Relaxed structures from a DFT study of B at the Σ5 (001) twist grain boundary in fcc Ir

They can include metastable forms and reference structures, such as a clean host or a free molecule. Learned potentials proposed many of the starting structures, and made any amorphous part.

A periodic cell (1 B and 139 Ir atoms), relaxed in r2SCAN with the first 20 atoms held:
140
Lattice="6.0794 6.0794 0 -6.0794 6.0794 0 -1.2228 -2.4329 27.4378" pbc="T T T"
Ir -0.001 0.001 0.864
Ir -0.001 6.08 0.864
Ir -1.23 2.445 1.172
Ir 1.23 3.635 1.172
Ir -2.444 4.85 1.172
Ir 3.635 4.849 1.172
Ir -3.634 7.31 1.171
Ir 2.445 7.31 1.171
Ir -1.23 8.524 1.172
Ir 1.23 9.714 1.172
Ir -1.815 -0.624 26.271
Ir -0.621 1.839 26.271
Ir -3.026 3.052 26.274
Ir 3.053 3.052 26.274
Ir -5.492 4.243 26.271
Ir 0.587 4.243 26.271
Ir -1.815 5.455 26.271
Ir -0.621 7.919 26.271
Ir -4.259 6.686 26.572
Ir 1.82 6.686 26.572
Ir 0.606 1.81 3.004
Ir -3.04 3.04 3.044
Ir 3.04 3.041 3.043
Ir -0.605 4.267 3.004
Ir -4.265 5.473 3.004
Ir 1.813 5.473 3.005
Ir -1.81 6.686 3.003
Ir 4.268 6.686 3.006
Ir 0.607 7.89 3.003
Ir -0.604 10.348 3.002
Ir 0.001 -0.001 4.947
Ir -1.202 2.435 4.944
Ir 1.205 3.645 4.945
Ir -2.433 4.876 4.944
Ir 3.647 4.874 4.943
Ir 0.002 6.082 4.946
Ir -3.644 7.284 4.944
Ir 2.437 7.282 4.945
Ir -1.204 8.514 4.943
Ir 1.207 9.726 4.945
Ir 0.625 1.82 6.868
Ir -3.033 3.039 6.872
Ir 3.041 3.039 6.867
Ir -0.621 4.258 6.866
Ir -4.257 5.457 6.869
Ir 1.819 5.457 6.873
Ir -1.819 6.703 6.866
Ir 4.26 6.696 6.869
Ir 0.627 7.904 6.866
Ir -0.622 10.337 6.867
Ir 0.003 -0.003 8.792
Ir -1.198 2.434 8.795
Ir 1.211 3.641 8.793
Ir -2.43 4.88 8.794
Ir 3.644 4.858 8.804
Ir 0.003 6.082 8.786
Ir -3.643 7.283 8.799
Ir 2.44 7.287 8.784
Ir -1.204 8.515 8.797
Ir 1.208 9.727 8.791
Ir -1.82 0.604 10.72
Ir 0.609 1.793 10.738
Ir -3.042 3.047 10.689
Ir 3.038 3.014 10.712
Ir -0.598 4.272 10.725
Ir -4.261 5.492 10.748
Ir 1.816 5.489 10.714
Ir -1.795 6.681 10.725
Ir 0.607 7.899 10.734
Ir -0.601 10.349 10.737
Ir -1.245 2.445 12.528
Ir 1.218 3.636 12.541
Ir -4.844 3.656 12.562
Ir 3.632 4.849 12.55
Ir -2.453 4.852 12.565
Ir 2.45 7.315 12.562
Ir -1.221 8.529 12.567
Ir -3.652 7.275 12.699
Ir 0.015 6.078 12.838
Ir -0.005 -0.008 12.87
B 1.301 2.062 14.246
Ir 3.095 3.043 14.643
Ir -3.06 3.081 14.617
Ir -0.615 1.784 14.877
Ir -5.498 4.29 14.887
Ir 0.573 4.294 14.895
Ir -1.813 5.515 14.874
Ir 4.278 5.519 14.888
Ir 1.802 6.679 14.893
Ir -0.605 7.88 14.908
Ir 0.022 0.009 16.742
Ir -2.449 1.234 16.747
Ir 1.244 2.401 16.695
Ir -1.251 3.662 16.715
Ir -3.67 4.882 16.686
Ir 2.432 4.867 16.731
Ir -2.45 7.29 16.71
Ir 1.223 8.524 16.715
Ir -1.237 9.737 16.707
Ir -0.004 6.077 16.769
Ir -1.832 -0.602 18.646
Ir -0.6 1.843 18.637
Ir -3.047 3.046 18.645
Ir 3.029 3.041 18.637
Ir -5.474 4.256 18.646
Ir -1.849 5.478 18.65
Ir -4.251 6.689 18.635
Ir -0.616 7.924 18.647
Ir 0.596 4.253 18.658
Ir 1.82 6.688 18.675
Ir -0.005 0 20.579
Ir -2.435 1.243 20.566
Ir -4.889 2.427 20.571
Ir 1.207 2.427 20.573
Ir -1.222 3.658 20.575
Ir -3.654 4.869 20.575
Ir 2.443 4.871 20.57
Ir 0.002 6.064 20.572
Ir -2.432 7.305 20.572
Ir -1.222 9.739 20.571
Ir -1.825 -0.592 22.499
Ir -0.616 1.818 22.498
Ir -3.057 3.047 22.495
Ir 3.027 3.047 22.49
Ir -5.466 4.255 22.498
Ir 0.617 4.253 22.5
Ir -1.827 5.483 22.497
Ir -4.259 6.692 22.503
Ir 1.82 6.691 22.501
Ir -0.616 7.893 22.499
Ir 0.006 0.004 24.441
Ir -2.45 1.217 24.44
Ir -4.867 2.424 24.435
Ir 1.217 2.425 24.436
Ir -1.221 3.648 24.401
Ir -3.654 4.874 24.437
Ir 2.428 4.876 24.436
Ir 0.008 6.081 24.441
Ir -2.447 7.294 24.439
Ir -1.222 9.727 24.401

A periodic cell (1 B and 140 Ir atoms), relaxed in r2SCAN with the first 20 atoms held:
141
Lattice="6.0794 6.0794 0 -6.0794 6.0794 0 -1.2228 -2.4329 27.4378" pbc="T T T"
Ir -0.001 0.001 0.864
Ir -0.001 6.08 0.864
Ir -1.23 2.445 1.172
Ir 1.23 3.635 1.172
Ir -2.444 4.85 1.172
Ir 3.635 4.849 1.172
Ir -3.634 7.31 1.171
Ir 2.445 7.31 1.171
Ir -1.23 8.524 1.172
Ir 1.23 9.714 1.172
Ir -1.815 -0.624 26.271
Ir -0.621 1.839 26.271
Ir -3.026 3.052 26.274
Ir 3.053 3.052 26.274
Ir -5.492 4.243 26.271
Ir 0.587 4.243 26.271
Ir -1.815 5.455 26.271
Ir -0.621 7.919 26.271
Ir -4.259 6.686 26.572
Ir 1.82 6.686 26.572
Ir 0.605 1.807 2.995
Ir -3.041 3.037 3.035
Ir 3.039 3.036 3.035
Ir -0.605 4.266 2.996
Ir -4.269 5.471 2.997
Ir 1.81 5.47 2.995
Ir -1.812 6.683 2.998
Ir 4.268 6.682 2.997
Ir 0.605 7.885 2.995
Ir -0.605 10.345 2.997
Ir -0.001 -0.007 4.933
Ir -1.207 2.427 4.928
Ir 1.202 3.64 4.93
Ir -2.437 4.868 4.929
Ir 3.643 4.869 4.931
Ir -0.002 6.073 4.933
Ir -3.647 7.278 4.931
Ir 2.433 7.276 4.93
Ir -1.207 8.508 4.931
Ir 1.202 9.716 4.93
Ir 0.621 1.812 6.847
Ir -3.044 3.029 6.849
Ir -0.627 4.246 6.846
Ir -4.265 5.446 6.846
Ir 1.817 5.447 6.849
Ir -1.825 6.691 6.849
Ir 4.258 6.693 6.848
Ir 0.62 7.888 6.847
Ir 3.036 3.031 6.85
Ir -0.628 10.328 6.85
Ir -0.004 -0.011 8.766
Ir -1.209 2.419 8.771
Ir 1.2 3.633 8.771
Ir -2.445 4.847 8.753
Ir 3.639 4.864 8.771
Ir -0.007 6.062 8.763
Ir -3.652 7.27 8.767
Ir 2.429 7.27 8.772
Ir -1.21 8.5 8.77
Ir 1.201 9.708 8.767
Ir -1.816 0.594 10.705
Ir 0.597 1.798 10.709
Ir -3.04 3.025 10.672
Ir 3.03 3.02 10.658
Ir -0.612 4.254 10.709
Ir -4.268 5.459 10.701
Ir 1.8 5.462 10.702
Ir -1.833 6.637 10.668
Ir 0.6 7.867 10.698
Ir -0.601 10.339 10.682
Ir -1.235 2.437 12.544
Ir -4.842 3.621 12.521
Ir 1.212 3.626 12.539
Ir -2.448 4.841 12.547
Ir 3.627 4.842 12.519
Ir -3.641 7.285 12.529
Ir 2.449 7.29 12.547
Ir -1.22 8.486 12.484
Ir 0.02 0.024 12.839
Ir -0.008 6.073 12.86
B -1.224 9.786 14.137
Ir 2.915 3.02 14.567
Ir -3.049 3.053 14.572
Ir -0.598 1.833 14.903
Ir -5.432 4.295 14.886
Ir 0.584 4.298 14.901
Ir -1.817 5.49 14.897
Ir 4.246 5.576 14.883
Ir -4.27 6.675 14.9
Ir 1.811 6.698 14.909
Ir -0.585 7.851 14.887
Ir 1.239 2.45 16.727
Ir -1.225 3.661 16.731
Ir -2.435 7.303 16.748
Ir 0.008 0.028 16.783
Ir -2.434 1.25 16.755
Ir -3.631 4.874 16.765
Ir 2.422 4.88 16.75
Ir -0.005 6.095 16.782
Ir 1.241 8.529 16.751
Ir -1.219 9.741 16.774
Ir -1.834 -0.592 18.668
Ir -0.606 1.846 18.67
Ir -3.04 3.062 18.677
Ir 3.043 3.051 18.662
Ir -5.472 4.262 18.671
Ir 0.611 4.251 18.673
Ir -1.821 5.489 18.684
Ir -4.244 6.7 18.677
Ir 1.835 6.7 18.678
Ir -0.603 7.929 18.67
Ir 0.002 0.004 20.601
Ir -2.425 1.234 20.594
Ir -4.869 2.431 20.596
Ir 1.212 2.433 20.593
Ir -1.215 3.664 20.587
Ir -3.649 4.873 20.592
Ir 2.431 4.873 20.592
Ir 0 6.082 20.597
Ir -2.425 7.316 20.596
Ir -1.218 9.747 20.587
Ir -1.824 -0.591 22.513
Ir -0.613 1.82 22.514
Ir 3.028 3.049 22.506
Ir -3.052 3.051 22.506
Ir -5.462 4.26 22.513
Ir 0.619 4.258 22.514
Ir -1.821 5.49 22.514
Ir -4.255 6.694 22.515
Ir 1.825 6.694 22.515
Ir -0.61 7.9 22.512
Ir -2.447 1.219 24.449
Ir -4.863 2.426 24.445
Ir 1.216 2.427 24.446
Ir -1.22 3.649 24.404
Ir -3.649 4.877 24.444
Ir 2.43 4.878 24.445
Ir -2.448 7.298 24.447
Ir -1.22 9.727 24.404
Ir 0.012 0.005 24.451
Ir 0.011 6.084 24.451

A periodic cell (1 B and 140 Ir atoms), relaxed in r2SCAN with the first 20 atoms held:
141
Lattice="6.0794 6.0794 0 -6.0794 6.0794 0 -1.2228 -2.4329 27.4378" pbc="T T T"
Ir -0.001 0.001 0.864
Ir -0.001 6.08 0.864
Ir -1.23 2.445 1.172
Ir 1.23 3.635 1.172
Ir -2.444 4.85 1.172
Ir 3.635 4.849 1.172
Ir -3.634 7.31 1.171
Ir 2.445 7.31 1.171
Ir -1.23 8.524 1.172
Ir 1.23 9.714 1.172
Ir -1.815 -0.624 26.271
Ir -0.621 1.839 26.271
Ir -3.026 3.052 26.274
Ir 3.053 3.052 26.274
Ir -5.492 4.243 26.271
Ir 0.587 4.243 26.271
Ir -1.815 5.455 26.271
Ir -0.621 7.919 26.271
Ir -4.259 6.686 26.572
Ir 1.82 6.686 26.572
Ir 0.602 1.812 2.997
Ir -3.043 3.042 3.035
Ir 3.036 3.041 3.035
Ir -0.608 4.271 2.996
Ir -4.272 5.476 2.997
Ir 1.808 5.476 2.997
Ir -1.815 6.687 2.998
Ir 4.265 6.687 2.997
Ir 0.602 7.892 2.995
Ir -0.609 10.351 2.994
Ir -0.007 0.004 4.933
Ir -1.212 2.439 4.929
Ir 1.198 3.649 4.931
Ir -2.444 4.879 4.93
Ir 3.638 4.878 4.93
Ir -0.008 6.082 4.933
Ir -3.652 7.288 4.931
Ir 2.427 7.288 4.928
Ir -1.211 8.517 4.931
Ir 1.195 9.728 4.93
Ir 0.611 1.827 6.849
Ir -3.052 3.045 6.849
Ir -0.635 4.266 6.846
Ir -4.272 5.462 6.848
Ir 1.81 5.461 6.848
Ir -1.832 6.708 6.849
Ir 4.245 6.706 6.845
Ir 0.613 7.903 6.848
Ir -0.634 10.343 6.85
Ir 3.03 3.045 6.85
Ir -0.019 0.008 8.763
Ir -1.234 2.446 8.753
Ir 1.19 3.653 8.767
Ir -2.453 4.88 8.766
Ir 3.631 4.881 8.771
Ir -0.012 6.085 8.767
Ir -3.661 7.291 8.77
Ir 2.417 7.291 8.771
Ir -1.217 8.521 8.771
Ir 1.189 9.731 8.772
Ir -1.829 0.613 10.709
Ir 0.554 1.834 10.669
Ir -3.054 3.043 10.672
Ir 3.02 3.051 10.659
Ir -0.622 4.271 10.702
Ir -4.293 5.481 10.696
Ir 1.797 5.484 10.708
Ir -1.823 6.682 10.681
Ir 0.593 7.896 10.707
Ir -0.62 10.361 10.704
Ir -1.237 2.449 12.547
Ir -4.87 3.638 12.544
Ir 1.205 3.646 12.527
Ir -2.463 4.844 12.522
Ir 3.621 4.868 12.541
Ir -3.673 7.304 12.483
Ir 2.439 7.32 12.546
Ir -1.234 8.531 12.52
Ir 0.03 6.061 12.84
Ir -0.005 0.011 12.859
B -2.38 7.299 14.14
Ir -3.03 3.044 14.573
Ir 3.009 3.159 14.568
Ir -0.596 1.811 14.899
Ir -5.465 4.259 14.912
Ir 0.591 4.262 14.905
Ir -1.781 5.429 14.884
Ir 4.299 5.486 14.898
Ir -4.314 6.658 14.881
Ir 1.83 6.67 14.897
Ir -0.51 7.904 14.886
Ir -2.422 1.214 16.736
Ir 1.226 2.427 16.746
Ir 2.447 4.84 16.73
Ir -1.203 9.728 16.745
Ir 0.012 0.001 16.782
Ir -1.21 3.622 16.76
Ir -3.633 4.836 16.751
Ir 0.025 6.068 16.785
Ir -2.421 7.29 16.779
Ir 1.254 8.505 16.753
Ir -1.831 -0.615 18.672
Ir -0.592 1.814 18.684
Ir -3.02 3.032 18.676
Ir 3.049 3.03 18.662
Ir -5.459 4.238 18.671
Ir 0.62 4.239 18.672
Ir -1.821 5.468 18.67
Ir -4.231 6.676 18.677
Ir 1.844 6.681 18.678
Ir -0.595 7.906 18.668
Ir 0.01 -0.011 20.596
Ir -2.419 1.218 20.594
Ir -4.863 2.416 20.595
Ir 1.219 2.417 20.596
Ir -1.21 3.652 20.585
Ir -3.641 4.857 20.596
Ir 2.44 4.856 20.593
Ir 0.011 6.065 20.601
Ir -2.416 7.3 20.594
Ir -1.21 9.731 20.585
Ir -1.818 -0.602 22.514
Ir -0.605 1.809 22.514
Ir -3.045 3.04 22.507
Ir 3.033 3.039 22.506
Ir -5.456 4.247 22.51
Ir 0.624 4.248 22.511
Ir -1.816 5.479 22.513
Ir -4.25 6.682 22.517
Ir 1.829 6.685 22.517
Ir -0.607 7.89 22.513
Ir -2.445 1.213 24.446
Ir -4.86 2.419 24.447
Ir 1.219 2.421 24.445
Ir -1.217 3.644 24.405
Ir -3.647 4.871 24.444
Ir 2.433 4.872 24.445
Ir -2.445 7.293 24.446
Ir -1.216 9.723 24.405
Ir 0.013 -0.001 24.452
Ir 0.013 6.078 24.452

A periodic cell (140 Ir atoms), relaxed in r2SCAN with the first 20 atoms held:
140
Lattice="6.0794 6.0794 0 -6.0794 6.0794 0 -1.2228 -2.4329 27.4378" pbc="T T T"
Ir -0.001 0.001 0.864
Ir -0.001 6.08 0.864
Ir -1.23 2.445 1.172
Ir 1.23 3.635 1.172
Ir -2.444 4.85 1.172
Ir 3.635 4.849 1.172
Ir -3.634 7.31 1.171
Ir 2.445 7.31 1.171
Ir -1.23 8.524 1.172
Ir 1.23 9.714 1.172
Ir -1.815 -0.624 26.271
Ir -0.621 1.839 26.271
Ir -3.026 3.052 26.274
Ir 3.053 3.052 26.274
Ir -5.492 4.243 26.271
Ir 0.587 4.243 26.271
Ir -1.815 5.455 26.271
Ir -0.621 7.919 26.271
Ir -4.259 6.686 26.572
Ir 1.82 6.686 26.572
Ir 0.606 1.811 3.001
Ir -3.04 3.041 3.04
Ir 3.04 3.041 3.04
Ir -0.604 4.27 3.001
Ir -4.267 5.475 3.002
Ir 1.812 5.475 3.002
Ir -1.811 6.687 3.002
Ir 4.269 6.687 3.002
Ir 0.606 7.891 3.001
Ir -0.604 10.349 3.001
Ir 0.001 0.002 4.941
Ir -1.204 2.437 4.939
Ir 1.205 3.648 4.94
Ir -2.434 4.877 4.939
Ir 3.646 4.877 4.939
Ir 0.001 6.082 4.941
Ir -3.644 7.286 4.939
Ir 2.435 7.286 4.939
Ir -1.204 8.516 4.939
Ir 1.205 9.727 4.939
Ir 0.624 1.824 6.861
Ir -3.039 3.043 6.862
Ir 3.04 3.043 6.862
Ir -0.623 4.261 6.862
Ir -4.258 5.46 6.862
Ir 1.821 5.46 6.862
Ir -1.82 6.705 6.861
Ir 4.259 6.705 6.861
Ir 0.624 7.904 6.861
Ir -0.623 10.341 6.862
Ir 0.001 0.003 8.782
Ir -1.203 2.437 8.784
Ir 1.205 3.648 8.784
Ir -2.434 4.878 8.784
Ir 3.646 4.878 8.784
Ir 0.001 6.082 8.782
Ir -3.645 7.287 8.784
Ir 2.435 7.287 8.784
Ir -1.203 8.517 8.784
Ir 1.205 9.728 8.784
Ir -1.811 0.609 10.722
Ir 0.607 1.815 10.723
Ir -3.037 3.043 10.682
Ir 3.042 3.043 10.682
Ir -0.604 4.273 10.723
Ir -4.267 5.477 10.721
Ir 1.812 5.477 10.721
Ir -1.811 6.689 10.722
Ir 0.607 7.894 10.723
Ir -0.604 10.352 10.723
Ir -1.228 2.448 12.552
Ir -4.845 3.64 12.552
Ir 1.234 3.64 12.551
Ir -2.445 4.849 12.553
Ir 3.634 4.85 12.552
Ir -3.63 7.315 12.553
Ir 2.45 7.315 12.553
Ir -1.227 8.528 12.553
Ir 0.003 0.002 12.855
Ir 0.006 6.08 12.855
Ir -3.044 3.039 14.588
Ir 3.034 3.041 14.588
Ir -0.603 1.807 14.892
Ir -5.49 4.271 14.89
Ir 0.59 4.271 14.89
Ir -1.811 5.485 14.887
Ir 4.268 5.485 14.887
Ir -4.278 6.675 14.885
Ir 1.801 6.674 14.885
Ir -0.603 7.887 14.891
Ir -2.439 1.224 16.72
Ir 1.226 2.432 16.718
Ir -1.232 3.646 16.715
Ir -3.652 4.854 16.72
Ir 2.427 4.854 16.721
Ir -2.439 7.304 16.72
Ir 1.226 8.511 16.718
Ir -1.232 9.726 16.715
Ir -0.003 0.001 16.761
Ir -0.003 6.081 16.761
Ir -1.839 -0.605 18.657
Ir -0.609 1.833 18.657
Ir -3.045 3.039 18.652
Ir 3.034 3.039 18.653
Ir -5.477 4.245 18.657
Ir 0.602 4.244 18.657
Ir -1.839 5.474 18.657
Ir -4.249 6.684 18.665
Ir 1.831 6.684 18.664
Ir -0.609 7.912 18.657
Ir -0.002 -0.008 20.587
Ir -2.429 1.224 20.58
Ir -4.873 2.422 20.581
Ir 1.206 2.422 20.581
Ir -1.221 3.654 20.573
Ir -3.651 4.863 20.58
Ir 2.429 4.863 20.58
Ir -0.002 6.071 20.587
Ir -2.429 7.304 20.58
Ir -1.22 9.734 20.573
Ir -1.825 -0.598 22.503
Ir -0.614 1.814 22.504
Ir -3.054 3.042 22.496
Ir 3.026 3.042 22.496
Ir -5.463 4.251 22.503
Ir 0.616 4.251 22.503
Ir -1.825 5.481 22.503
Ir -4.258 6.687 22.508
Ir 1.821 6.687 22.508
Ir -0.614 7.893 22.503
Ir 0.008 0.001 24.445
Ir -2.449 1.215 24.443
Ir -4.864 2.423 24.44
Ir 1.215 2.422 24.441
Ir -1.221 3.645 24.4
Ir -3.65 4.873 24.439
Ir 2.429 4.873 24.439
Ir 0.008 6.08 24.445
Ir -2.449 7.294 24.443
Ir -1.221 9.725 24.399

A slab (1 B and 140 Ir atoms), relaxed in r2SCAN with the first 20 atoms held:
141
Lattice="6.0794 6.0794 0 -6.0794 6.0794 0 0 0 38.07" pbc="T T F"
Ir -0.622 1.843 17.868
Ir -3.026 3.053 17.868
Ir 3.053 3.053 17.868
Ir 0.588 4.247 17.868
Ir -1.816 5.457 17.868
Ir 4.263 5.458 17.868
Ir -0.622 7.922 17.868
Ir 0.588 10.327 17.868
Ir -4.258 6.689 18.172
Ir 1.821 6.69 18.172
Ir -1.219 3.65 19.899
Ir -1.219 9.73 19.899
Ir 0.013 1.208 20.204
Ir 2.418 2.418 20.204
Ir -4.856 4.882 20.204
Ir 1.223 4.883 20.204
Ir -2.451 6.092 20.204
Ir 3.628 6.093 20.204
Ir 0.013 7.287 20.204
Ir 2.418 8.497 20.204
Ir -0.611 1.827 6.495
Ir -3.043 3.043 6.495
Ir 3.037 3.043 6.495
Ir 0.605 4.257 6.495
Ir -1.827 5.473 6.495
Ir 4.252 5.473 6.495
Ir -4.259 6.69 6.493
Ir 1.821 6.69 6.493
Ir -0.61 7.906 6.495
Ir 0.605 10.336 6.495
Ir -0.003 0.004 8.31
Ir 1.215 2.434 8.31
Ir -1.219 3.65 8.308
Ir -3.653 4.866 8.31
Ir 2.427 4.866 8.31
Ir -0.003 6.084 8.31
Ir -2.435 7.296 8.31
Ir 3.645 7.296 8.31
Ir 1.215 8.513 8.31
Ir -1.219 9.73 8.308
Ir -0.611 1.826 10.249
Ir -3.043 3.042 10.249
Ir 3.037 3.042 10.249
Ir 0.605 4.259 10.249
Ir -1.827 5.474 10.249
Ir 4.253 5.474 10.249
Ir -0.611 7.905 10.249
Ir 0.605 10.338 10.249
Ir -4.258 6.69 10.255
Ir 1.821 6.69 10.255
Ir 1.206 2.433 12.179
Ir -1.219 3.65 12.172
Ir -3.644 4.867 12.179
Ir 2.436 4.867 12.179
Ir -0.002 6.075 12.179
Ir -2.436 7.305 12.179
Ir 3.643 7.305 12.179
Ir 1.206 8.513 12.179
Ir -1.219 9.729 12.172
Ir -0.001 12.154 12.179
Ir -0.613 1.816 14.096
Ir 3.026 3.045 14.095
Ir 0.616 4.255 14.095
Ir -1.825 5.484 14.096
Ir 4.254 5.484 14.096
Ir -4.259 6.69 14.1
Ir 1.821 6.69 14.1
Ir -0.613 7.896 14.096
Ir 3.026 9.125 14.095
Ir 0.616 10.334 14.095
Ir 1.214 2.424 16.035
Ir -1.219 3.65 15.995
Ir -3.652 4.876 16.035
Ir 2.427 4.877 16.035
Ir -6.071 6.083 16.036
Ir 0.008 6.083 16.036
Ir -2.446 7.297 16.036
Ir 3.634 7.297 16.036
Ir 1.214 8.503 16.035
Ir -1.219 9.73 15.995
Ir -1.827 1.839 22.035
Ir 0.593 3.042 22.036
Ir -3.033 4.259 22.035
Ir 3.046 4.257 22.036
Ir -0.613 5.462 22.037
Ir -1.824 7.918 22.035
Ir 0.596 9.121 22.035
Ir -0.613 11.542 22.037
Ir -4.259 6.692 22.077
Ir 1.821 6.69 22.076
Ir -0.013 1.215 23.976
Ir 2.426 2.445 23.978
Ir -1.22 3.649 23.97
Ir 1.216 4.856 23.973
Ir -2.425 6.085 23.974
Ir 3.655 6.086 23.976
Ir -0.013 7.296 23.975
Ir 2.426 8.524 23.978
Ir -1.22 9.73 23.971
Ir 1.215 10.935 23.976
Ir 0.6 3.032 25.893
Ir -3.044 4.269 25.894
Ir 3.038 4.264 25.889
Ir -0.604 5.472 25.889
Ir -4.259 6.692 25.898
Ir 1.823 6.686 25.902
Ir -1.831 7.91 25.894
Ir 4.244 7.907 25.89
Ir 0.606 9.115 25.889
Ir -0.604 11.553 25.891
Ir -0.003 1.214 27.832
Ir 2.429 2.435 27.825
Ir -1.211 3.646 27.808
Ir 1.218 4.874 27.814
Ir -2.439 6.074 27.815
Ir 3.651 6.082 27.832
Ir -0.011 7.303 27.814
Ir 2.43 8.514 27.824
Ir -1.22 9.735 27.826
Ir 1.206 10.945 27.831
Ir 0.604 3.049 29.744
Ir -3.037 4.257 29.745
Ir 5.467 5.474 29.748
Ir 1.816 6.69 29.746
Ir -1.824 7.901 29.744
Ir -1.827 1.831 29.757
Ir 3.033 4.254 29.757
Ir -0.612 5.474 29.756
Ir -4.254 6.692 29.759
Ir 0.607 9.119 29.757
Ir 2.428 2.434 31.569
Ir -1.221 3.656 31.569
Ir 1.208 4.864 31.568
Ir -2.429 6.086 31.568
Ir 0.001 7.292 31.568
Ir 2.429 8.514 31.569
Ir 0.016 1.274 31.651
Ir -4.81 4.849 31.65
Ir 3.59 6.101 31.651
Ir -1.238 9.673 31.653
B 5.469 5.473 32.295

A slab (140 Ir atoms), relaxed in r2SCAN with the first 20 atoms held:
140
Lattice="6.0794 6.0794 0 -6.0794 6.0794 0 0 0 38.07" pbc="T T F"
Ir -0.622 1.843 17.868
Ir -3.026 3.053 17.868
Ir 3.053 3.053 17.868
Ir 0.588 4.247 17.868
Ir -1.816 5.457 17.868
Ir 4.263 5.458 17.868
Ir -0.622 7.922 17.868
Ir 0.588 10.327 17.868
Ir -4.258 6.689 18.172
Ir 1.821 6.69 18.172
Ir -1.219 3.65 19.899
Ir -1.219 9.73 19.899
Ir 0.013 1.208 20.204
Ir 2.418 2.418 20.204
Ir -4.856 4.882 20.204
Ir 1.223 4.883 20.204
Ir -2.451 6.092 20.204
Ir 3.628 6.093 20.204
Ir 0.013 7.287 20.204
Ir 2.418 8.497 20.204
Ir -0.611 1.827 6.499
Ir -3.043 3.043 6.499
Ir 3.036 3.043 6.499
Ir 0.604 4.257 6.499
Ir -1.828 5.474 6.499
Ir 4.252 5.473 6.499
Ir -4.259 6.69 6.497
Ir 1.82 6.69 6.497
Ir -0.611 7.906 6.499
Ir 0.604 10.336 6.499
Ir -0.003 0.004 8.313
Ir 1.214 2.434 8.314
Ir -1.22 3.65 8.312
Ir -3.653 4.866 8.314
Ir 2.426 4.867 8.314
Ir -0.003 6.084 8.313
Ir -2.436 7.296 8.313
Ir 3.644 7.296 8.313
Ir 1.214 8.513 8.314
Ir -1.22 9.73 8.312
Ir -0.611 1.826 10.252
Ir 3.036 3.042 10.252
Ir 0.604 4.259 10.252
Ir -1.827 5.474 10.252
Ir 4.252 5.474 10.252
Ir -4.259 6.69 10.258
Ir 1.82 6.69 10.258
Ir -0.612 7.905 10.252
Ir 3.036 9.121 10.252
Ir 0.604 10.338 10.252
Ir 1.206 2.433 12.182
Ir -1.219 3.65 12.174
Ir -3.644 4.867 12.182
Ir 2.435 4.867 12.182
Ir -0.002 6.075 12.182
Ir -2.437 7.305 12.182
Ir 3.643 7.305 12.182
Ir 1.206 8.513 12.182
Ir -1.219 9.73 12.174
Ir -0.002 12.154 12.182
Ir -0.614 1.816 14.098
Ir 3.025 3.045 14.097
Ir 0.616 4.255 14.097
Ir -1.825 5.484 14.098
Ir 4.254 5.484 14.098
Ir -4.259 6.69 14.102
Ir 1.82 6.69 14.102
Ir -0.614 7.896 14.098
Ir 3.025 9.125 14.097
Ir 0.616 10.334 14.097
Ir 1.214 2.424 16.036
Ir -1.219 3.65 15.996
Ir -3.652 4.877 16.036
Ir 2.427 4.877 16.036
Ir -6.072 6.083 16.037
Ir 0.008 6.083 16.037
Ir -2.446 7.297 16.037
Ir 3.633 7.297 16.037
Ir 1.214 8.503 16.036
Ir -1.219 9.73 15.996
Ir -1.825 1.838 22.035
Ir 0.595 3.042 22.035
Ir -3.033 4.258 22.035
Ir 3.046 4.258 22.035
Ir -0.613 5.462 22.035
Ir -1.825 7.918 22.035
Ir 0.595 9.122 22.035
Ir -0.613 11.542 22.035
Ir -4.259 6.69 22.076
Ir 1.82 6.69 22.076
Ir -0.014 1.216 23.975
Ir 2.426 2.445 23.974
Ir -1.219 3.65 23.97
Ir 1.215 4.856 23.974
Ir -2.424 6.085 23.975
Ir 3.655 6.085 23.975
Ir -0.014 7.295 23.975
Ir 2.426 8.524 23.974
Ir -1.219 9.73 23.97
Ir 1.215 10.935 23.974
Ir 0.604 3.035 25.889
Ir -3.042 4.265 25.889
Ir 3.038 4.265 25.889
Ir -0.604 5.473 25.89
Ir -4.259 6.69 25.898
Ir 1.82 6.69 25.898
Ir -1.834 7.907 25.89
Ir 4.245 7.907 25.89
Ir 0.604 9.114 25.889
Ir -0.604 11.552 25.89
Ir -0.004 1.219 27.819
Ir 2.429 2.435 27.819
Ir -1.219 3.65 27.813
Ir 1.212 4.866 27.819
Ir -2.435 6.082 27.819
Ir 3.645 6.082 27.819
Ir -0.004 7.298 27.819
Ir 2.429 8.514 27.819
Ir -1.219 9.73 27.813
Ir 1.212 10.945 27.819
Ir -1.825 1.827 29.758
Ir 0.604 3.044 29.757
Ir -3.042 4.256 29.757
Ir 3.037 4.256 29.757
Ir -0.613 5.474 29.758
Ir 5.466 5.474 29.758
Ir -4.259 6.69 29.759
Ir 1.821 6.69 29.759
Ir -1.825 7.906 29.758
Ir 0.604 9.124 29.757
Ir -0.002 1.218 31.573
Ir 2.428 2.434 31.573
Ir -1.219 3.65 31.575
Ir -4.866 4.866 31.573
Ir 1.214 4.866 31.573
Ir -2.436 6.083 31.574
Ir 3.644 6.082 31.573
Ir -0.003 7.298 31.574
Ir 2.428 8.514 31.573
Ir -1.219 9.73 31.575
